Relaxed structures from a DFT study of C on Si's site next to interstitial Cl in Si (Fd-3m)

They can include metastable forms, forms that only their symmetry keeps from distorting, and reference structures, such as a clean host or a free molecule. Many lattices were held, and may come from another functional. Learned potentials proposed many of the starting structures, and made any amorphous part.

A supercell with the defect (1 C, 1 Cl and 215 Si atoms, charge -1), relaxed in r2SCAN:
217
Lattice="16.3327 0 0 0 0 16.3327 0 -16.3327 0" pbc="T T T"
Si 0.706 -4.639 0.518
Si 3.279 -2.066 0.519
Si 6.108 -15.664 0.669
Si 11.508 -15.617 0.718
Si 3.375 -12.966 0.664
Si 8.81 -12.911 0.686
Si 14.255 -12.87 0.717
Si 0.68 -10.202 0.679
Si 6.103 -10.207 0.67
Si 11.55 -10.171 0.685
Si 3.399 -7.47 0.66
Si 8.844 -7.465 0.67
Si 14.304 -7.469 0.668
Si 6.11 -4.76 0.663
Si 11.602 -4.737 0.665
Si 8.841 -2.041 0.681
Si 0.612 -15.472 0.861
Si 14.097 -1.973 0.874
Si 4.75 -14.301 2.033
Si 2.032 -11.576 2.035
Si 7.456 -11.555 2.048
Si 4.746 -8.837 2.03
Si 10.194 -8.817 2.048
Si 15.653 -8.831 2.035
Si 7.476 -6.108 2.031
Si 12.94 -6.111 2.032
Si 2.021 -6.044 1.95
Si 4.684 -3.382 1.951
Si 10.213 -3.394 2.037
Si 15.657 -3.357 1.991
Si 1.997 -0.688 1.991
Si 7.47 -0.681 2.037
Si 10.157 -14.262 2.07
Si 12.902 -11.518 2.07
Si 15.595 -14.149 2.184
Si 12.777 -0.623 2.194
Si 3.375 -15.669 3.369
Si 8.81 -15.648 3.422
Si 6.099 -12.931 3.403
Si 11.551 -12.913 3.421
Si 3.395 -10.211 3.388
Si 8.839 -10.201 3.402
Si 14.286 -10.171 3.421
Si 6.123 -7.486 3.386
Si 11.569 -7.461 3.403
Si 0.689 -7.44 3.354
Si 3.391 -4.753 3.364
Si 8.848 -4.759 3.39
Si 14.307 -4.737 3.369
Si 6.079 -2.051 3.355
Si 0.667 -2.03 3.395
Si 14.254 -15.617 3.463
Si 0.672 -12.848 3.486
Si 11.479 -2.037 3.493
Si 2.034 -8.834 4.731
Si 4.758 -6.119 4.73
Si 15.654 -6.108 4.741
Si 2.037 -3.399 4.744
Si 7.473 -3.394 4.731
Si 4.746 -0.683 4.741
Si 2.033 -14.297 4.757
Si 7.456 -14.285 4.778
Si 12.902 -14.263 4.814
Si 4.747 -11.569 4.764
Si 10.194 -11.556 4.778
Si 15.633 -11.515 4.817
Si 7.481 -8.842 4.761
Si 12.924 -8.817 4.777
Si 10.208 -6.108 4.764
Si 12.935 -3.394 4.758
Si 10.15 -0.663 4.821
Si 15.644 -0.672 4.77
Si 0.679 -15.653 6.131
Si 6.103 -15.664 6.127
Si 3.396 -12.945 6.124
Si 8.837 -12.932 6.135
Si 0.688 -10.188 6.146
Si 6.123 -10.214 6.119
Si 11.57 -10.201 6.133
Si 3.41 -7.498 6.092
Si 8.852 -7.486 6.119
Si 14.301 -7.465 6.127
Si 0.684 -4.763 6.114
Si 6.136 -4.772 6.091
Si 11.582 -4.759 6.124
Si 8.823 -2.05 6.148
Si 3.401 -2.047 6.114
Si 14.291 -2.041 6.131
Si 11.549 -15.648 6.162
Si 14.286 -12.911 6.162
Si 4.746 -14.303 7.496
Si 10.194 -14.285 7.516
Si 15.652 -14.296 7.501
Si 2.034 -11.602 7.498
Si 7.48 -11.572 7.492
Si 12.923 -11.555 7.516
Si 4.763 -8.858 7.475
Si 10.211 -8.842 7.491
Si 15.654 -8.846 7.487
Si 2.053 -6.145 7.452
Si 7.497 -6.124 7.474
Si 12.94 -6.108 7.495
Si 4.785 -3.413 7.452
Si 10.24 -3.394 7.498
Si 15.66 -3.405 7.485
Si 2.043 -0.689 7.485
Si 7.483 -0.682 7.488
Si 12.935 -0.681 7.501
Si 6.123 -12.949 8.848
Si 3.411 -10.242 8.836
Si 8.852 -10.214 8.848
Si 0.701 -7.513 8.821
Si 6.141 -7.503 8.831
Si 11.586 -7.486 8.849
Si 3.435 -4.796 8.793
Si 8.88 -4.772 8.836
Si 0.699 -2.062 8.848
Si 6.151 -2.062 8.821
Si 3.398 -15.674 8.863
Si 8.844 -15.664 8.869
Si 14.302 -15.664 8.864
Si 0.688 -12.979 8.893
Si 11.569 -12.931 8.872
Si 14.302 -10.207 8.869
Si 14.309 -4.76 8.862
Si 11.617 -2.051 8.893
Si 2.093 -3.452 10.147
Si 7.476 -14.303 10.225
Si 12.939 -14.301 10.221
Si 4.758 -11.603 10.214
Si 10.207 -11.569 10.225
Si 15.655 -11.591 10.226
Si 2.053 -8.881 10.187
Si 7.497 -8.858 10.208
Si 12.942 -8.837 10.226
Si 15.673 -6.166 10.163
Si 4.785 -6.146 10.186
Si 10.241 -6.119 10.214
Si 7.52 -3.413 10.187
Si 4.806 -0.706 10.166
Si 10.23 -0.683 10.226
Si 15.667 -0.697 10.218
Si 2.02 -14.383 10.288
Si 13.02 -3.382 10.288
Si 3.435 -7.541 11.537
Si 0.76 -4.857 11.473
Si 6.179 -4.796 11.537
Si 3.494 -2.122 11.478
Si 6.108 -15.674 11.573
Si 11.603 -15.669 11.597
Si 3.39 -12.971 11.582
Si 14.307 -12.966 11.596
Si 8.848 -12.945 11.576
Si 0.685 -10.219 11.57
Si 6.136 -10.242 11.561
Si 11.583 -10.211 11.576
Si 8.879 -7.498 11.562
Si 14.311 -7.47 11.573
Si 11.608 -4.753 11.581
Si 8.858 -2.047 11.571
Si 0.702 -15.818 11.695
Si 14.452 -2.066 11.692
Si 10.214 -14.297 12.939
Si 2.037 -11.587 12.934
Si 7.473 -11.602 12.938
Si 12.937 -11.576 12.94
Si 4.785 -8.881 12.919
Si 10.241 -8.834 12.938
Si 15.661 -8.846 12.928
Si 2.095 -6.181 12.877
Si 7.52 -6.145 12.919
Si 4.824 -3.452 12.878
Si 10.227 -3.398 12.935
Si 16.074 -3.397 12.929
Si 2.038 -1.101 12.934
Si 7.487 -0.689 12.929
Si 4.684 -14.383 12.952
Si 15.661 -14.343 12.973
Si 13.021 -6.044 12.951
Si 12.98 -0.688 12.974
C 1.431 -2.791 13.54
Si 3.499 -4.857 14.212
Si 3.277 -15.818 14.269
Si 8.841 -15.653 14.293
Si 6.078 -12.98 14.283
Si 0.669 -12.939 14.303
Si 11.485 -12.848 14.299
Si 3.401 -10.219 14.287
Si 8.826 -10.188 14.284
Si 14.292 -10.202 14.292
Si 0.701 -7.482 14.271
Si 6.151 -7.513 14.271
Si 11.618 -7.44 14.283
Si 8.858 -4.763 14.288
Si 14.454 -4.639 14.266
Si 6.124 -2.062 14.273
Si 11.577 -2.03 14.305
Si 14.111 -15.472 14.36
Cl 16.303 -1.401 15.002
Si 2.043 -3.397 15.23
Si 1.998 -14.343 15.644
Si 4.746 -11.591 15.65
Si 2.044 -8.846 15.643
Si 4.809 -6.165 15.632
Si 15.669 -6.11 15.635
Si 7.487 -3.405 15.645
Si 12.981 -3.357 15.647
Si 4.753 -0.697 15.638
Si 7.471 -14.296 15.652
Si 12.788 -14.149 15.709
Si 15.645 -11.563 15.659
Si 10.155 -11.515 15.671
Si 7.485 -8.846 15.65
Si 12.936 -8.831 15.651
Si 10.231 -6.108 15.65
Si 10.202 -0.672 15.66
Si 15.143 -0.182 16.162
